Relaxed structures: LiCd2GaTe4

In LiCd2GaTe4, every Te atom was replaced by S or Se. Each began in the structure of LiCd2GaTe4, and the atoms and the lattice relaxed within its symmetry.

LiCd2GaTe4 (I-42m), relaxed in HSE06 (VASP):
{"group": "I-42m", "cell": {"a": 6.474, "c": 12.487}, "sites": [["Cd", "4d", 0, 0.5, 0.25], ["Ga", "2b", 0, 0, 0.5], ["Li", "2a", 0, 0, 0], ["Te", "8i", 0.2405, 0.2405, 0.3839]]}

LiCd2GaTe4 (I-42m), relaxed in vdW-DF-C09 (SIESTA):
{"group": "I-42m", "cell": {"a": 6.451, "c": 12.499}, "sites": [["Cd", "4d", 0, 0.5, 0.25], ["Ga", "2b", 0, 0, 0.5], ["Li", "2a", 0, 0, 0], ["Te", "8i", 0.2438, 0.2438, 0.3838]]}

LiCd2GaS4 (I-42m), relaxed in PBEsol (Quantum ESPRESSO):
{"group": "I-42m", "cell": {"a": 5.708, "c": 10.907}, "sites": [["Cd", "4d", 0, 0.5, 0.25], ["Ga", "2b", 0, 0, 0.5], ["Li", "2a", 0, 0, 0], ["S", "8i", 0.2384, 0.2384, 0.387]]}

LiCd2GaS4 (I-42m), relaxed in vdW-DF-C09 (SIESTA):
{"group": "I-42m", "cell": {"a": 5.735, "c": 11.032}, "sites": [["Cd", "4d", 0, 0.5, 0.25], ["Ga", "2b", 0, 0, 0.5], ["Li", "2a", 0, 0, 0], ["S", "8i", 0.2408, 0.2408, 0.3875]]}

LiCd2GaSe4 (I-42m), relaxed in PBEsol (Quantum ESPRESSO):
{"group": "I-42m", "cell": {"a": 5.977, "c": 11.447}, "sites": [["Cd", "4d", 0, 0.5, 0.25], ["Ga", "2b", 0, 0, 0.5], ["Li", "2a", 0, 0, 0], ["Se", "8i", 0.2407, 0.2407, 0.3861]]}

LiCd2GaSe4 (I-42m), relaxed in r2SCAN (VASP):
{"group": "I-42m", "cell": {"a": 6.019, "c": 11.554}, "sites": [["Cd", "4d", 0, 0.5, 0.25], ["Ga", "2b", 0, 0, 0.5], ["Li", "2a", 0, 0, 0], ["Se", "8i", 0.239, 0.239, 0.3867]]}

LiCd2GaSe4 (I-42m), relaxed in vdW-DF-C09 (SIESTA):
{"group": "I-42m", "cell": {"a": 6.014, "c": 11.59}, "sites": [["Cd", "4d", 0, 0.5, 0.25], ["Ga", "2b", 0, 0, 0.5], ["Li", "2a", 0, 0, 0], ["Se", "8i", 0.2426, 0.2426, 0.3866]]}
